Relaxed crystal structures

CsGaOF2 (Pbcm), relaxed in r2SCAN:
{"group": "Pbcm", "cell": {"a": 5.28, "b": 12.384, "c": 5.925}, "sites": [["Cs", "4d", 0.9223, 0.4002, 0.25], ["Ga", "4d", 0.4604, 0.1809, 0.25], ["O", "4c", 0.5573, 0.25, 0], ["F", "4d", 0.59, 0.045, 0.25], ["F", "4d", 0.1198, 0.1534, 0.25]]}

Ga(OH)F2 (Pnma), relaxed in r2SCAN:
{"group": "Pnma", "cell": {"a": 5.312, "b": 7.271, "c": 5.027}, "sites": [["Ga", "4a", 0, 0, 0], ["O", "4c", 0.0145, 0.25, 0.1252], ["H", "4c", 0.1348, 0.25, 0.2704], ["F", "8d", 0.2992, 0.9407, 0.1908]]}

Ga2(NH2)F5 (C2), relaxed in r2SCAN:
{"group": "C2", "cell": {"a": 8.914, "b": 4.936, "c": 5.446, "beta": 124.93}, "sites": [["Ga", "4c", 0.2605, 0.25, 0.7604], ["N", "2a", 0, 0.5857, 0], ["H", "4c", 0.9968, 0.4595, 0.1442], ["F", "2b", 0, 0.3596, 0.5], ["F", "4c", 0.1909, 0.0618, -0.0048], ["F", "4c", 0.8165, 0.9619, 0.5291]]}

InGa5(OH)6F12 (P-3), relaxed in r2SCAN:
{"group": "P-3", "cell": {"a": 5.128, "c": 13.519}, "sites": [["In", "1a", 0, 0, 0], ["Ga", "1b", 0, 0, 0.5], ["Ga", "2d", "1/3", "2/3", 0.1897], ["Ga", "2d", "2/3", "1/3", 0.3424], ["F", "6g", 0.0578, 0.3448, 0.0949], ["F", "6g", 0.7258, 0.6656, 0.422], ["O", "6g", 0.6333, 0.0109, 0.2551], ["H", "6g", 0.7941, 0.1208, 0.2082]]}

InGa5(OH)6F12 (P-1), no spin, relaxed in r2SCAN:
{"group": "P-1", "cell": {"a": 5.069, "b": 5.081, "c": 13.583, "alpha": 89.01, "beta": 91.15, "gamma": 120.79}, "sites": [["In", "1a", 0, 0, 0], ["Ga", "1b", 0, 0, 0.5], ["Ga", "2i", 0.3171, 0.6564, 0.1812], ["Ga", "2i", 0.656, 0.3181, 0.3317], ["F", "2i", 0.0487, 0.3527, 0.0862], ["F", "2i", 0.6517, 0.6995, 0.0961], ["F", "2i", 0.3077, 0.9527, 0.0925], ["F", "2i", 0.7286, 0.6686, 0.4155], ["F", "2i", 0.3359, 0.065, 0.4249], ["F", "2i", 0.9427, 0.2792, 0.4197], ["O", "2i", 0.6118, 0.9617, 0.2687], ["O", "2i", 0.9603, 0.6125, 0.2442], ["O", "2i", 0.3456, 0.3465, 0.2561], ["H", "2i", 0.6313, 0.8446, 0.3229], ["H", "2i", 0.838, 0.6199, 0.1891], ["H", "2i", 0.1504, 0.1564, 0.2585]]}

TlGa5(OH)6F12 (P-1), relaxed in r2SCAN:
{"group": "P-1", "cell": {"a": 5.071, "b": 5.084, "c": 13.738, "alpha": 89.02, "beta": 91.26, "gamma": 120.9}, "sites": [["Tl", "1a", 0, 0, 0], ["Ga", "1b", 0, 0, 0.5], ["Ga", "2i", 0.3152, 0.6538, 0.1853], ["Ga", "2i", 0.6547, 0.3168, 0.3335], ["F", "2i", 0.0348, 0.3551, 0.0908], ["F", "2i", 0.6404, 0.682, 0.1009], ["F", "2i", 0.3204, 0.9568, 0.0977], ["F", "2i", 0.7279, 0.6678, 0.4164], ["F", "2i", 0.3354, 0.0645, 0.4258], ["F", "2i", 0.9423, 0.2789, 0.4206], ["O", "2i", 0.6111, 0.96, 0.2716], ["O", "2i", 0.9584, 0.6122, 0.2469], ["O", "2i", 0.3415, 0.3429, 0.2591], ["H", "2i", 0.6316, 0.8439, 0.3253], ["H", "2i", 0.8352, 0.616, 0.192], ["H", "2i", 0.1467, 0.1519, 0.2612]]}

TlGa5(OH)6F12 (P-1), relaxed in r2SCAN:
{"group": "P-1", "cell": {"a": 5.482, "b": 7.186, "c": 8.536, "alpha": 112.5, "beta": 105.47, "gamma": 96.94}, "sites": [["Tl", "1a", 0, 0, 0], ["Ga", "1c", 0, 0.5, 0], ["Ga", "2i", 0.3212, 0.8238, 0.6502], ["Ga", "2i", 0.3368, 0.3391, 0.6705], ["O", "2i", 0.0824, 0.7915, 0.1127], ["O", "2i", 0.2861, 0.5294, 0.5681], ["O", "2i", 0.3585, 0.1246, 0.7515], ["H", "2i", 0.0855, 0.8466, 0.2368], ["H", "2i", 0.2056, 0.4515, 0.4384], ["H", "2i", 0.4741, 0.1847, 0.8757], ["F", "2i", 0.0459, 0.7929, 0.4399], ["F", "2i", 0.0479, 0.7925, 0.7473], ["F", "2i", 0.2521, 0.5116, 0.8787], ["F", "2i", 0.2925, 0.5197, 0.2007], ["F", "2i", 0.4182, 0.1621, 0.4622], ["F", "2i", 0.432, 0.139, 0.1309]]}

TlGa9(OH)10F20 (P-1), relaxed in r2SCAN:
{"group": "P-1", "cell": {"a": 7.301, "b": 8.71, "c": 8.493, "alpha": 81.64, "beta": 114.32, "gamma": 106.5}, "sites": [["Tl", "1a", 0, 0, 0], ["Ga", "1d", 0.5, 0, 0], ["Ga", "2i", 0.6051, 0.4003, 0.8036], ["Ga", "2i", 0.1965, 0.803, 0.5981], ["Ga", "2i", 0.1018, 0.4096, 0.7953], ["Ga", "2i", 0.6902, 0.7959, 0.5914], ["O", "2i", 0.2332, 0.0465, 0.2471], ["O", "2i", 0.8024, 0.4346, 0.0324], ["O", "2i", 0.404, 0.8449, 0.8249], ["O", "2i", 0.0072, 0.2455, 0.6308], ["O", "2i", 0.6028, 0.6436, 0.4225], ["H", "2i", 0.3047, 0.9613, 0.291], ["H", "2i", 0.8939, 0.3642, 0.0608], ["H", "2i", 0.4742, 0.7593, 0.8674], ["H", "2i", 0.1013, 0.1759, 0.6695], ["H", "2i", 0.6788, 0.5612, 0.4653], ["F", "2i", 0.2424, 0.0497, 0.8922], ["F", "2i", 0.8221, 0.4371, 0.7121], ["F", "2i", 0.4109, 0.8243, 0.5059], ["F", "2i", 0.0255, 0.2223, 0.3193], ["F", "2i", 0.6186, 0.6202, 0.1181], ["F", "2i", 0.0297, 0.26, 0.9605], ["F", "2i", 0.6206, 0.6282, 0.7517], ["F", "2i", 0.227, 0.0305, 0.5593], ["F", "2i", 0.8234, 0.4248, 0.3606], ["F", "2i", 0.405, 0.8279, 0.1516]]}

CsGa4O(OH)3F8 (Cm), relaxed in r2SCAN:
{"group": "Cm", "cell": {"a": 12.534, "b": 7.097, "c": 7.265, "beta": 124.91}, "sites": [["Cs", "2a", 0, 0, 0], ["Ga", "2a", 0.3637, 0, 0.5938], ["Ga", "2a", 0.3668, 0, 0.0923], ["Ga", "4b", 0.1227, 0.2642, 0.5991], ["O", "2a", 0.4357, 0, 0.9141], ["O", "2a", 0.6886, 0, 0.6508], ["O", "4b", 0.2375, 0.1898, 0.5112], ["H", "2a", 0.5292, 0, 0.0049], ["H", "4b", 0.2695, 0.3111, 0.5044], ["F", "2a", 0.0639, 0, 0.5447], ["F", "2a", 0.3087, 0, 0.2817], ["F", "4b", 0.2394, 0.1854, 0.913], ["F", "4b", 0.4838, 0.1968, 0.2755], ["F", "4b", 0.4894, 0.1943, 0.6552]]}

RbGa4O(OH)3F8 (Cm), relaxed in r2SCAN:
{"group": "Cm", "cell": {"a": 12.484, "b": 7.086, "c": 7.252, "beta": 125.06}, "sites": [["Rb", "2a", 0, 0, 0], ["Ga", "2a", 0.3711, 0, 0.5712], ["Ga", "2a", 0.374, 0, 0.07], ["Ga", "4b", 0.1306, 0.2644, 0.5778], ["O", "2a", 0.4435, 0, 0.8923], ["O", "2a", 0.6984, 0, 0.6323], ["O", "4b", 0.2442, 0.1902, 0.4868], ["H", "2a", 0.5376, 0, 0.9833], ["H", "4b", 0.2779, 0.3115, 0.4834], ["F", "2a", 0.071, 0, 0.5198], ["F", "2a", 0.3147, 0, 0.2576], ["F", "4b", 0.2472, 0.1864, 0.8913], ["F", "4b", 0.4913, 0.198, 0.2524], ["F", "4b", 0.4969, 0.1953, 0.6337]]}

RbGa4O(OH)3F8 (P1), no spin, relaxed in r2SCAN:
{"group": "P1", "cell": {"a": 7.187, "b": 7.213, "c": 7.242, "alpha": 59.65, "beta": 60.02, "gamma": 58.47}, "sites": [["Rb", "1a", 0.5419, 0.5114, 0.4704], ["Ga", "1a", 0.8716, 0.8763, 0.8742], ["Ga", "1a", 0.3669, 0.8942, 0.8702], ["Ga", "1a", 0.894, 0.3672, 0.8704], ["Ga", "1a", 0.8762, 0.8716, 0.38], ["O", "1a", 0.1976, 0.1977, 0.8031], ["O", "1a", 0.5543, 0.938, 0.9568], ["O", "1a", 0.9371, 0.554, 0.5529], ["O", "1a", 0.9409, 0.9484, 0.5565], ["H", "1a", 0.4631, 0.0937, -0.0404], ["H", "1a", 0.0933, 0.4628, 0.4864], ["H", "1a", 0.0573, 0.0161, 0.4647], ["F", "1a", 0.7986, 0.1918, 0.195], ["F", "1a", 0.195, 0.7939, 0.1971], ["F", "1a", 0.192, 0.8001, 0.813], ["F", "1a", 0.7917, 0.195, 0.8199], ["F", "1a", 0.8196, 0.8173, 0.1824], ["F", "1a", 0.9288, 0.5605, 0.959], ["F", "1a", 0.5611, 0.9306, 0.5533], ["F", "1a", 0.5705, 0.5719, 0.9299]]}

RbGa4O(OH)3F8 (P1), relaxed in r2SCAN:
{"group": "P1", "cell": {"a": 7.207, "b": 7.198, "c": 7.263, "alpha": 59.64, "beta": 60.03, "gamma": 58.47}, "sites": [["Rb", "1a", 0.5563, 0.5216, 0.4459], ["Ga", "1a", 0.8738, 0.8726, 0.8753], ["Ga", "1a", 0.3666, 0.8946, 0.8703], ["Ga", "1a", 0.8906, 0.3701, 0.8704], ["Ga", "1a", 0.8769, 0.8718, 0.3782], ["O", "1a", 0.1953, 0.1978, 0.8121], ["O", "1a", 0.5583, 0.934, 0.9547], ["O", "1a", 0.9371, 0.5545, 0.5515], ["O", "1a", 0.9367, 0.5549, 0.9602], ["H", "1a", 0.4661, 0.0858, 0.9678], ["H", "1a", 0.0914, 0.4614, 0.4847], ["H", "1a", 0.0937, 0.463, 0.9581], ["F", "1a", 0.7964, 0.1885, 0.2001], ["F", "1a", 0.1938, 0.7929, 0.1988], ["F", "1a", 0.193, 0.8014, 0.8111], ["F", "1a", 0.7974, 0.1911, 0.8151], ["F", "1a", 0.8152, 0.8239, 0.1831], ["F", "1a", 0.938, 0.9459, 0.5576], ["F", "1a", 0.5635, 0.9314, 0.557], ["F", "1a", 0.5666, 0.5694, 0.9312]]}

CsGa4O(OH)3F8 (Pm), relaxed in r2SCAN:
{"group": "Pm", "cell": {"a": 7.43, "b": 14.468, "c": 7.376, "beta": 120.57}, "sites": [["Cs", "2c", -0.002, 0.2334, -0.0022], ["Cs", "1b", 0.0032, 0.5, 0.0019], ["Ga", "2c", 0.4949, 0.1299, -0.008], ["Ga", "2c", 0.0029, 0.1279, 0.5012], ["Ga", "2c", 0.4968, 0.1253, 0.5004], ["Ga", "2c", 0.5018, 0.3719, -0.0024], ["Ga", "2c", -0.0012, 0.3803, 0.4997], ["Ga", "2c", 0.5026, 0.3748, 0.5004], ["O", "1a", 0.5456, 0, 0.0806], ["O", "1a", 0.9173, 0, 0.4611], ["O", "1a", 0.5203, 0, 0.4383], ["O", "1b", 0.5583, 0.5, 0.0765], ["O", "1b", 0.9034, 0.5, 0.4445], ["O", "1b", 0.554, 0.5, 0.4704], ["O", "2c", 0.4496, 0.2506, 0.8994], ["O", "2c", 0.078, 0.2533, 0.5609], ["O", "2c", 0.4788, 0.2497, 0.5588], ["H", "1a", 0.6945, 0, 0.1872], ["H", "1a", 0.8163, 0, 0.5082], ["H", "1a", 0.4885, 0, 0.2918], ["H", "1b", 0.6941, 0.5, 0.2134], ["H", "1b", 0.6856, 0.5, 0.4657], ["H", "2c", 0.4734, 0.2505, 0.6923], ["H", "2c", 0.2179, 0.2533, 0.6947], ["F", "2c", 0.7904, 0.1413, 0.5818], ["F", "2c", 0.4194, 0.1498, 0.2105], ["F", "2c", 0.7904, 0.1487, 0.2105], ["F", "2c", 0.2021, 0.1056, 0.4128], ["F", "2c", 0.5834, 0.0981, 0.7884], ["F", "2c", 0.2066, 0.0995, 0.7934], ["F", "2c", 0.7957, 0.3539, 0.5915], ["F", "2c", 0.4161, 0.3511, 0.2087], ["F", "2c", 0.7962, 0.347, 0.208], ["F", "2c", 0.2125, 0.3969, 0.4157], ["F", "2c", 0.5917, 0.3973, 0.7938], ["F", "2c", 0.2117, 0.403, 0.7954]]}

CsGa4O(OH)3F8 (P1), relaxed in r2SCAN:
{"group": "P1", "cell": {"a": 7.384, "b": 14.47, "c": 7.387, "alpha": 89.88, "beta": 120.04, "gamma": 90.04}, "sites": [["Cs", "1a", -0.001, 0.2333, -0.0001], ["Cs", "1a", -0.0003, 0.7667, -0.003], ["Cs", "1a", 0.0027, 0.5, -0.0003], ["Ga", "1a", 0.4954, 0.1309, 0.995], ["Ga", "1a", 0.0033, 0.1274, 0.5047], ["Ga", "1a", 0.4977, 0.1243, 0.5035], ["Ga", "1a", 0.5023, 0.3703, 1.0001], ["Ga", "1a", -0.0009, 0.3802, 0.5018], ["Ga", "1a", 0.5027, 0.3769, 0.5021], ["Ga", "1a", 0.4979, 0.8756, -0.0092], ["Ga", "1a", 0.0024, 0.8724, 0.4959], ["Ga", "1a", 0.495, 0.8693, 0.4976], ["Ga", "1a", 0.5036, 0.6232, -0.0025], ["Ga", "1a", -0.001, 0.6196, 0.495], ["Ga", "1a", 0.5014, 0.6298, 0.4983], ["O", "1a", 0.5469, 0.0029, 0.081], ["O", "1a", 0.9169, -0.0002, 0.4668], ["O", "1a", 0.5275, -0.0028, 0.4453], ["O", "1a", 0.5585, 0.4968, 0.0788], ["O", "1a", 0.9027, 0.4999, 0.4503], ["O", "1a", 0.5571, 0.5032, 0.4753], ["O", "1a", 0.4489, 0.2505, 0.9027], ["O", "1a", 0.0785, 0.2531, 0.563], ["O", "1a", 0.477, 0.2501, 0.5568], ["O", "1a", 0.4464, 0.7496, 0.5407], ["O", "1a", 0.4798, 0.75, 0.9169], ["O", "1a", 0.0782, 0.7467, 0.5151], ["H", "1a", 0.6951, 0.0024, 0.1884], ["H", "1a", 0.8108, -0.0008, 0.5088], ["H", "1a", 0.489, -0.0016, 0.2978], ["H", "1a", 0.6919, 0.4976, 0.2161], ["H", "1a", 0.6909, 0.5023, 0.4722], ["H", "1a", 0.4727, 0.2508, 0.6896], ["H", "1a", 0.2169, 0.2531, 0.6959], ["H", "1a", 0.2156, 0.7469, 0.5187], ["H", "1a", 0.4734, 0.7492, 0.7788], ["F", "1a", 0.7904, 0.1418, 0.5849], ["F", "1a", 0.4193, 0.1484, 0.2147], ["F", "1a", 0.7921, 0.1491, 0.2151], ["F", "1a", 0.2038, 0.1044, 0.4168], ["F", "1a", 0.5846, 0.0991, 0.7903], ["F", "1a", 0.2069, 0.0994, 0.7958], ["F", "1a", 0.7951, 0.354, 0.5932], ["F", "1a", 0.416, 0.3519, 0.2121], ["F", "1a", 0.798, 0.3468, 0.2113], ["F", "1a", 0.2121, 0.3977, 0.4171], ["F", "1a", 0.5915, 0.3967, 0.7946], ["F", "1a", 0.2122, 0.4029, 0.7964], ["F", "1a", 0.7915, 0.8508, 0.5747], ["F", "1a", 0.4196, 0.8518, 0.2012], ["F", "1a", 0.7904, 0.8581, 0.2029], ["F", "1a", 0.2009, 0.9004, 0.4086], ["F", "1a", 0.5845, 0.9012, 0.7862], ["F", "1a", 0.2085, 0.8954, 0.7893], ["F", "1a", 0.7973, 0.6531, 0.5838], ["F", "1a", 0.4164, 0.6483, 0.2002], ["F", "1a", 0.7958, 0.646, 0.1993], ["F", "1a", 0.2116, 0.5972, 0.4125], ["F", "1a", 0.5915, 0.6033, 0.7931], ["F", "1a", 0.2129, 0.6022, 0.7926]]}
